Relaxed structures: P6/mmm YCu5(10-10) on Fm-3m TaN(100)

5 cells of YCu5(10-10) on 10 of TaN(100), with [1-213] along [011]; the film is strained by −0.5% and −3.4% in the plane and +2.2% along its normal. The learned potential PET-MAD placed the film on the substrate, for up to three pairs of terminations. DFT then relaxed up to 6 Å on each side of the interface, with the rest of the substrate held and the rest of the film rigid, and the same atoms of each slab alone.

The interface (75 Cu, 60 N, 60 Ta and 15 Y atoms), relaxed in r2SCAN+rVV10:
210
Lattice="6.2063 0 0 0 15.5158 0 0 0 38.4" pbc="T T F"
N 2.826 3.003 6.637
N 5.929 3.003 6.637
N 2.826 6.106 6.637
N 5.929 6.106 6.637
N 2.826 9.209 6.637
N 5.929 9.209 6.637
N 2.826 12.312 6.637
N 5.929 12.312 6.637
N 2.826 15.415 6.637
N 5.929 15.415 6.637
Ta 1.272 1.448 6.998
Ta 4.376 1.448 6.998
Ta 1.272 4.551 6.998
Ta 4.376 4.551 6.998
Ta 1.272 7.654 6.998
Ta 4.376 7.654 6.998
Ta 1.272 10.757 6.998
Ta 4.376 10.757 6.998
Ta 1.272 13.86 6.998
Ta 4.376 13.86 6.998
Ta 2.865 3.025 8.924
Ta 5.969 3.025 8.924
Ta 2.865 6.128 8.924
Ta 5.969 6.128 8.924
Ta 2.865 9.231 8.924
Ta 5.969 9.231 8.924
Ta 2.865 12.334 8.924
Ta 5.969 12.334 8.924
Ta 2.865 15.437 8.924
Ta 5.969 15.437 8.924
N 1.314 1.476 9.175
N 4.418 1.476 9.175
N 1.314 4.58 9.175
N 4.418 4.58 9.175
N 1.314 7.683 9.175
N 4.418 7.683 9.175
N 1.314 10.786 9.175
N 4.418 10.786 9.175
N 1.314 13.889 9.175
N 4.418 13.889 9.175
N 2.802 3.011 11.178
N 5.905 3.011 11.178
N 2.802 6.114 11.178
N 5.905 6.114 11.178
N 2.802 9.217 11.178
N 5.905 9.217 11.178
N 2.802 12.32 11.178
N 5.905 12.32 11.178
N 2.802 15.423 11.178
N 5.905 15.423 11.178
Ta 1.259 1.462 11.39
Ta 4.362 1.462 11.39
Ta 1.259 4.565 11.39
Ta 4.362 4.565 11.39
Ta 1.259 7.668 11.39
Ta 4.362 7.668 11.39
Ta 1.259 10.771 11.39
Ta 4.362 10.771 11.39
Ta 1.259 13.874 11.39
Ta 4.362 13.874 11.39
Ta 5.846 -0.001 13.401
Ta 2.649 3.035 13.414
Ta 6.105 3.002 13.404
Ta 5.854 6.149 13.402
Ta 3.037 6.19 13.399
Ta 2.903 9.184 13.379
Ta 6.161 9.339 13.384
Ta 6.122 12.244 13.392
Ta 2.961 12.472 13.375
Ta 2.983 15.354 13.406
N 4.354 1.622 13.535
N 4.405 4.425 13.504
N 1.354 1.317 13.634
N 1.321 4.753 13.611
N 1.345 7.621 13.61
N 1.532 10.839 13.639
N 4.445 10.797 13.594
N 1.287 13.958 13.567
N 4.538 7.835 13.662
N 4.586 13.819 13.673
N 5.963 0.021 15.618
N 5.956 2.933 15.623
N 2.928 3.148 15.621
Ta 4.574 4.661 15.649
N 2.947 6.115 15.622
N 5.949 6.26 15.636
N 2.828 9.194 15.628
N 2.836 12.455 15.617
Ta 4.321 1.415 15.706
N 6.045 9.295 15.679
N 6.081 12.227 15.679
N 2.942 15.296 15.651
Ta 1.269 4.62 15.843
Ta 1.342 7.601 15.847
Ta 1.466 10.792 15.85
Ta 4.353 10.796 15.796
Ta 1.259 13.966 15.778
Ta 1.43 1.453 15.86
Ta 4.438 7.816 15.901
Ta 4.556 13.796 15.899
N 4.44 4.566 17.737
N 4.474 1.512 17.81
Ta 6.136 3.228 17.831
Ta 3.065 12.191 17.849
Ta 2.688 0.08 17.915
Ta 2.781 2.841 17.851
Ta 6.179 5.983 17.928
Ta 2.969 6.335 17.854
Ta 3.032 9.183 17.918
Ta 6.064 9.179 17.862
N 1.392 13.844 17.913
Ta 5.869 15.261 17.856
N 4.606 10.725 18.005
N 1.365 10.799 17.993
Ta 5.915 12.463 17.959
N 1.065 1.448 18.062
N 1.629 4.63 18.062
N 4.642 7.622 18.111
N 1.377 7.713 18.113
N 4.228 13.941 18.065
Cu 4.416 10.787 20.093
Cu 1.804 7.687 20.158
Cu 0.682 13.973 20.187
Cu 3.142 1.518 20.336
Cu 5.638 4.55 20.317
Y 1.353 10.835 20.345
Y 0.193 1.486 20.378
Y 2.328 4.578 20.403
Y 4.8 7.568 20.447
Y 3.958 13.961 20.398
Cu 3.113 9.26 21.743
Cu 5.691 12.329 21.74
Cu 4.381 3.04 21.806
Cu 0.592 6.171 21.828
Cu 1.975 15.418 21.801
Cu 0.946 8.481 22.442
Cu 5.308 10.014 22.422
Cu 3.499 11.574 22.448
Cu 4.12 0.715 22.526
Cu 4.649 5.352 22.526
Cu 2.774 6.928 22.515
Cu 1.639 13.118 22.455
Cu 5.999 14.664 22.527
Cu 2.232 2.257 22.563
Cu 0.327 3.811 22.565
Cu 1.293 10.799 23.215
Cu 0.061 1.478 23.277
Cu 2.5 4.598 23.283
Cu 4.984 7.703 23.268
Cu 3.8 13.889 23.257
Cu 1.282 3.036 24.734
Y 4.382 3.032 24.716
Y 0.64 6.141 24.715
Cu 3.749 6.153 24.715
Cu 0.043 9.254 24.682
Y 3.135 9.253 24.687
Cu 2.536 12.337 24.689
Y 5.643 12.339 24.684
Y 1.923 15.448 24.706
Cu 5.025 15.437 24.719
Cu 0.043 1.486 26.19
Cu 2.525 4.59 26.19
Cu 5.008 7.693 26.19
Cu 1.284 10.796 26.19
Cu 3.766 13.899 26.19
Cu 4.078 0.711 26.908
Cu 2.217 2.262 26.91
Cu 0.354 3.814 26.908
Cu 4.699 5.365 26.91
Cu 2.837 6.917 26.908
Cu 0.975 8.469 26.91
Cu 5.319 10.02 26.908
Cu 3.458 11.572 26.91
Cu 1.595 13.124 26.908
Cu 5.94 14.675 26.91
Cu 4.388 3.038 27.594
Cu 0.664 6.141 27.594
Cu 3.147 9.244 27.594
Cu 5.629 12.348 27.594
Cu 1.906 15.451 27.594
Y 0.046 1.487 29.127
Cu 3.147 1.487 29.071
Y 2.529 4.59 29.127
Cu 5.629 4.59 29.071
Cu 1.906 7.693 29.071
Y 5.011 7.693 29.127
Y 1.287 10.796 29.127
Cu 4.388 10.796 29.071
Cu 0.664 13.899 29.071
Y 3.77 13.9 29.127
Cu 4.388 3.036 30.685
Cu 0.664 6.139 30.685
Cu 3.147 9.242 30.685
Cu 5.629 12.345 30.685
Cu 1.906 15.448 30.685
Cu 4.106 0.687 31.177
Cu 2.193 2.28 31.181
Cu 0.382 3.791 31.177
Cu 4.676 5.383 31.181
Cu 2.865 6.894 31.177
Cu 0.952 8.486 31.181
Cu 5.347 9.997 31.177
Cu 3.434 11.589 31.181
Cu 1.624 13.1 31.177
Cu 5.917 14.692 31.181
Cu 0.043 1.485 31.886
Cu 2.526 4.588 31.886
Cu 5.008 7.691 31.886
Cu 1.285 10.795 31.886
Cu 3.767 13.898 31.886

The strained slab of P6/mmm YCu5(10-10) alone (75 Cu and 15 Y atoms), relaxed in r2SCAN+rVV10:
90
Lattice="6.2063 0 0 0 15.5158 0 0 0 25.6" pbc="T T F"
Y 0.096 1.482 7.021
Y 2.579 4.583 7.021
Y 5.06 7.687 7.02
Y 1.338 10.79 7.019
Y 3.821 13.893 7.02
Cu 3.198 1.481 7.056
Cu 5.679 4.587 7.056
Cu 1.954 7.691 7.056
Cu 4.438 10.792 7.056
Cu 0.716 13.893 7.056
Cu 4.441 3.032 8.476
Cu 0.717 6.136 8.477
Cu 3.199 9.24 8.477
Cu 5.683 12.341 8.477
Cu 1.958 15.444 8.477
Cu 4.138 0.698 9.186
Cu 2.26 2.265 9.185
Cu 0.415 3.801 9.184
Cu 4.743 5.367 9.187
Cu 2.898 6.904 9.183
Cu 1.02 8.47 9.189
Cu 5.38 10.007 9.185
Cu 3.502 11.574 9.188
Cu 1.656 13.111 9.187
Cu 5.983 14.677 9.185
Cu 0.095 1.482 9.898
Cu 2.577 4.585 9.898
Cu 5.061 7.688 9.898
Cu 1.337 10.791 9.897
Cu 3.819 13.895 9.898
Cu 1.337 3.033 11.389
Y 4.441 3.037 11.374
Y 0.717 6.139 11.374
Cu 3.819 6.136 11.389
Cu 0.096 9.24 11.39
Y 3.2 9.243 11.374
Cu 2.578 12.342 11.39
Y 5.683 12.347 11.374
Y 1.96 15.45 11.374
Cu 5.061 15.446 11.39
Cu 0.094 1.482 12.86
Cu 2.576 4.585 12.86
Cu 5.059 7.688 12.86
Cu 1.335 10.791 12.86
Cu 3.818 13.894 12.86
Cu 4.129 0.706 13.578
Cu 2.268 2.257 13.58
Cu 0.406 3.809 13.578
Cu 4.75 5.361 13.58
Cu 2.888 6.913 13.578
Cu 1.027 8.464 13.58
Cu 5.371 10.016 13.578
Cu 3.509 11.567 13.58
Cu 1.647 13.119 13.578
Cu 5.992 14.67 13.58
Cu 4.44 3.033 14.264
Cu 0.716 6.137 14.264
Cu 3.198 9.24 14.264
Cu 5.681 12.343 14.264
Cu 1.957 15.446 14.264
Cu 3.198 1.482 15.741
Cu 5.681 4.585 15.741
Cu 1.957 7.688 15.741
Cu 4.44 10.791 15.741
Cu 0.716 13.895 15.741
Y 0.097 1.482 15.797
Y 2.58 4.586 15.797
Y 5.062 7.689 15.797
Y 1.339 10.792 15.797
Y 3.821 13.895 15.797
Cu 4.44 3.031 17.355
Cu 0.716 6.134 17.355
Cu 3.198 9.238 17.355
Cu 5.681 12.341 17.355
Cu 1.957 15.444 17.355
Cu 4.158 0.683 17.847
Cu 0.434 3.786 17.847
Cu 2.916 6.889 17.847
Cu 5.399 9.992 17.847
Cu 1.675 13.095 17.847
Cu 2.244 2.275 17.851
Cu 4.727 5.378 17.851
Cu 1.003 8.481 17.851
Cu 3.486 11.585 17.851
Cu 5.968 14.688 17.851
Cu 0.095 1.481 18.556
Cu 2.577 4.584 18.556
Cu 5.06 7.687 18.556
Cu 1.336 10.79 18.556
Cu 3.819 13.893 18.556

The interface (75 Cu, 60 N, 60 Ta and 15 Y atoms), relaxed in r2SCAN+rVV10:
210
Lattice="6.2063 0 0 0 15.5158 0 0 0 38.4" pbc="T T F"
N 2.826 3.003 6.888
N 5.929 3.003 6.888
N 2.826 6.106 6.888
N 5.929 6.106 6.888
N 2.826 9.209 6.888
N 5.929 9.209 6.888
N 2.826 12.312 6.888
N 5.929 12.312 6.888
N 2.826 15.415 6.888
N 5.929 15.415 6.888
Ta 1.272 1.448 7.249
Ta 4.376 1.448 7.249
Ta 1.272 4.551 7.249
Ta 4.376 4.551 7.249
Ta 1.272 7.654 7.249
Ta 4.376 7.654 7.249
Ta 1.272 10.757 7.249
Ta 4.376 10.757 7.249
Ta 1.272 13.86 7.249
Ta 4.376 13.86 7.249
Ta 2.865 3.025 9.174
Ta 5.969 3.025 9.174
Ta 2.865 6.128 9.174
Ta 5.969 6.128 9.174
Ta 2.865 9.231 9.174
Ta 5.969 9.231 9.174
Ta 2.865 12.334 9.174
Ta 5.969 12.334 9.174
Ta 2.865 15.437 9.174
Ta 5.969 15.437 9.174
N 1.314 1.476 9.425
N 4.418 1.476 9.425
N 1.314 4.58 9.425
N 4.418 4.58 9.425
N 1.314 7.683 9.425
N 4.418 7.683 9.425
N 1.314 10.786 9.425
N 4.418 10.786 9.425
N 1.314 13.889 9.425
N 4.418 13.889 9.425
N 2.802 3.011 11.429
N 5.905 3.011 11.429
N 2.802 6.114 11.429
N 5.905 6.114 11.429
N 2.802 9.217 11.429
N 5.905 9.217 11.429
N 2.802 12.32 11.429
N 5.905 12.32 11.429
N 2.802 15.423 11.429
N 5.905 15.423 11.429
Ta 1.259 1.462 11.64
Ta 4.362 1.462 11.64
Ta 1.259 4.565 11.64
Ta 4.362 4.565 11.64
Ta 1.259 7.668 11.64
Ta 4.362 7.668 11.64
Ta 1.259 10.771 11.64
Ta 4.362 10.771 11.64
Ta 1.259 13.874 11.64
Ta 4.362 13.874 11.64
Ta 6.038 9.279 13.649
Ta 3.038 15.263 13.648
Ta 6.025 0.026 13.703
N 1.595 1.274 13.749
N 4.298 1.566 13.722
Ta 6.074 2.891 13.677
Ta 2.725 3.114 13.736
N 4.513 4.326 13.743
N 1.083 4.735 13.72
Ta 2.839 6.085 13.683
Ta 5.67 6.161 13.675
Ta 2.632 9.208 13.701
Ta 5.967 12.208 13.655
Ta 3.016 12.437 13.669
N 1.207 7.529 13.845
N 4.306 7.871 13.758
N 4.332 10.687 13.822
N 1.42 10.921 13.845
N 1.283 13.873 13.775
N 4.681 13.851 13.877
Ta 4.604 1.414 15.812
Ta 1.3 4.461 15.801
Ta 4.242 4.685 15.843
N 2.91 0.059 15.883
Ta 1.238 1.559 15.854
N 5.896 6.096 15.866
Ta 4.247 7.524 15.861
N 5.777 9.074 15.865
N 2.866 9.284 15.942
N 2.819 12.177 15.915
N 6.083 12.442 15.911
Ta 1.552 13.908 15.929
N 6.072 15.361 15.942
N 2.913 2.957 16.024
N 5.848 3.134 15.954
N 2.627 6.118 15.979
Ta 1.123 10.646 15.996
Ta 4.517 10.824 16.027
Ta 1.244 7.726 16.077
Ta 4.374 13.862 16.051
N 1.398 1.465 17.969
N 4.552 1.454 17.973
N 1.233 4.542 17.969
N 4.347 4.57 17.953
N 4.314 7.559 18.002
N 1.375 13.906 18.011
N 0.944 7.423 18.149
Ta 5.817 9.13 18.079
N 4.251 10.607 18.145
N 1.355 10.884 18.056
Ta 5.843 12.305 18.102
Ta 3.105 12.379 18.118
Ta 3.108 15.456 18.094
Ta 6.014 2.983 18.208
Ta 2.662 6.109 18.191
Ta 2.502 9.075 18.175
N 4.701 14.066 18.179
Ta 2.915 2.979 18.528
Ta 0.061 15.426 18.647
Ta 5.72 6.02 18.717
Cu 3.893 7.686 20.04
Cu 0.435 10.661 19.995
Cu 2.098 13.957 20
Cu 4.723 1.484 20.082
Cu 1.281 4.512 20.068
Cu 4.239 10.136 20.402
Cu 4.438 14.53 20.585
Cu 2.627 0.643 20.712
Cu 0.803 2.193 20.656
Cu 5.239 3.793 20.661
Cu 3.445 5.354 20.684
Cu 1.637 6.891 20.672
Cu 6.012 8.485 20.79
Cu 2.288 11.7 20.837
Cu 0.188 12.949 20.808
Cu 2.099 9.224 21.146
Cu 3.02 3.002 21.23
Cu 0.406 15.394 21.242
Cu 5.637 6.12 21.317
Cu 4.344 12.294 21.52
Y 1.241 4.552 22.85
Y 3.765 7.659 22.842
Y 0.054 10.697 22.819
Y 2.402 13.899 22.841
Y 4.875 1.444 22.85
Cu 1.774 1.452 22.854
Cu 4.335 4.534 22.856
Cu 0.703 7.651 22.874
Cu 3.138 10.667 22.871
Cu 5.534 13.907 22.893
Cu 3.076 2.995 24.331
Cu 5.583 6.095 24.314
Cu 4.333 12.296 24.296
Cu 0.581 15.427 24.342
Cu 1.873 9.182 24.364
Cu 2.781 0.664 25.059
Cu 0.918 2.216 25.057
Cu 5.263 3.767 25.059
Cu 3.401 5.319 25.057
Cu 1.54 6.87 25.059
Cu 5.883 8.422 25.057
Cu 4.022 9.973 25.059
Cu 2.16 11.525 25.057
Cu 0.298 13.076 25.059
Cu 4.642 14.628 25.057
Cu 4.951 1.44 25.778
Cu 1.228 4.543 25.778
Cu 3.71 7.646 25.778
Cu 6.193 10.749 25.778
Cu 2.469 13.852 25.778
Y 3.095 3 27.243
Cu 6.197 2.99 27.235
Cu 2.473 6.093 27.235
Y 5.578 6.103 27.243
Y 1.854 9.206 27.243
Cu 4.955 9.196 27.235
Cu 1.232 12.299 27.235
Y 4.337 12.309 27.243
Y 0.613 15.412 27.243
Cu 3.714 15.402 27.235
Cu 4.95 1.44 28.72
Cu 1.226 4.543 28.72
Cu 3.709 7.646 28.72
Cu 6.192 10.749 28.72
Cu 2.468 13.852 28.72
Cu 2.783 0.66 29.424
Cu 0.913 2.22 29.433
Cu 5.265 3.764 29.424
Cu 3.396 5.323 29.433
Cu 1.542 6.867 29.424
Cu 5.878 8.426 29.433
Cu 4.024 9.97 29.424
Cu 2.155 11.529 29.433
Cu 0.3 13.073 29.424
Cu 4.637 14.633 29.433
Cu 3.091 2.988 30.132
Cu 5.574 6.091 30.132
Cu 1.85 9.194 30.132
Cu 4.332 12.297 30.132
Cu 0.609 15.4 30.132
Cu 1.852 1.438 31.557
Y 4.957 1.439 31.59
Y 1.233 4.542 31.59
Cu 4.334 4.541 31.557
Cu 0.61 7.644 31.557
Y 3.716 7.645 31.59
Cu 3.093 10.747 31.557
Y 6.198 10.748 31.59
Y 2.474 13.851 31.59
Cu 5.575 13.85 31.557

The strained slab of P6/mmm YCu5(10-10) alone (75 Cu and 15 Y atoms), relaxed in r2SCAN+rVV10:
90
Lattice="6.2063 0 0 0 15.5158 0 0 0 25.6" pbc="T T F"
Cu 4.998 1.462 7.06
Cu 1.273 4.565 7.06
Cu 3.757 7.668 7.06
Cu 0.032 10.772 7.06
Cu 2.516 13.874 7.06
Cu 2.848 0.669 7.738
Cu 0.942 2.256 7.738
Cu 5.329 3.771 7.738
Cu 3.424 5.358 7.738
Cu 1.606 6.876 7.738
Cu 5.907 8.462 7.738
Cu 4.088 9.978 7.738
Cu 2.183 11.565 7.738
Cu 0.365 13.082 7.738
Cu 4.666 14.668 7.738
Cu 3.136 3.013 8.217
Cu 5.618 6.117 8.211
Cu 1.894 9.22 8.216
Cu 4.377 12.323 8.213
Cu 0.653 15.426 8.214
Cu 1.894 1.462 9.844
Y 4.999 1.464 9.806
Y 1.274 4.567 9.805
Cu 4.377 4.566 9.844
Cu 0.653 7.668 9.844
Y 3.758 7.67 9.805
Y 0.033 10.774 9.805
Cu 3.136 10.772 9.844
Y 2.516 13.876 9.805
Cu 5.618 13.874 9.844
Cu 3.135 3.013 11.321
Cu 5.617 6.116 11.322
Cu 1.894 9.219 11.321
Cu 4.376 12.323 11.322
Cu 0.652 15.425 11.322
Cu 2.825 0.686 12.025
Cu 0.962 2.238 12.023
Cu 5.307 3.789 12.025
Cu 3.445 5.341 12.023
Cu 1.583 6.893 12.025
Cu 5.927 8.445 12.023
Cu 4.066 9.996 12.025
Cu 2.203 11.548 12.023
Cu 0.342 13.099 12.025
Cu 4.686 14.651 12.023
Cu 4.995 1.462 12.744
Cu 1.271 4.565 12.744
Cu 3.754 7.668 12.744
Cu 0.03 10.771 12.744
Cu 2.513 13.875 12.744
Cu 0.034 3.012 14.201
Y 3.139 3.022 14.208
Cu 2.517 6.115 14.201
Y 5.622 6.126 14.208
Y 1.898 9.229 14.208
Cu 4.999 9.218 14.201
Cu 1.275 12.322 14.201
Y 4.38 12.332 14.208
Y 0.657 15.435 14.208
Cu 3.758 15.425 14.201
Cu 4.994 1.462 15.686
Cu 1.27 4.565 15.686
Cu 3.753 7.669 15.686
Cu 0.029 10.772 15.686
Cu 2.511 13.875 15.686
Cu 2.827 0.683 16.389
Cu 0.957 2.242 16.398
Cu 5.309 3.786 16.389
Cu 3.44 5.346 16.398
Cu 1.585 6.889 16.389
Cu 5.922 8.449 16.398
Cu 4.068 9.993 16.389
Cu 2.198 11.552 16.398
Cu 0.344 13.096 16.389
Cu 4.681 14.655 16.398
Cu 3.135 3.01 17.098
Cu 5.617 6.113 17.098
Cu 1.894 9.216 17.098
Cu 4.376 12.32 17.098
Cu 0.652 15.423 17.098
Cu 1.895 1.46 18.522
Cu 4.378 4.563 18.522
Cu 0.654 7.666 18.522
Cu 3.137 10.77 18.522
Cu 5.619 13.873 18.522
Y 5.001 1.461 18.555
Y 1.277 4.565 18.555
Y 3.759 7.668 18.555
Y 0.035 10.771 18.555
Y 2.518 13.874 18.555
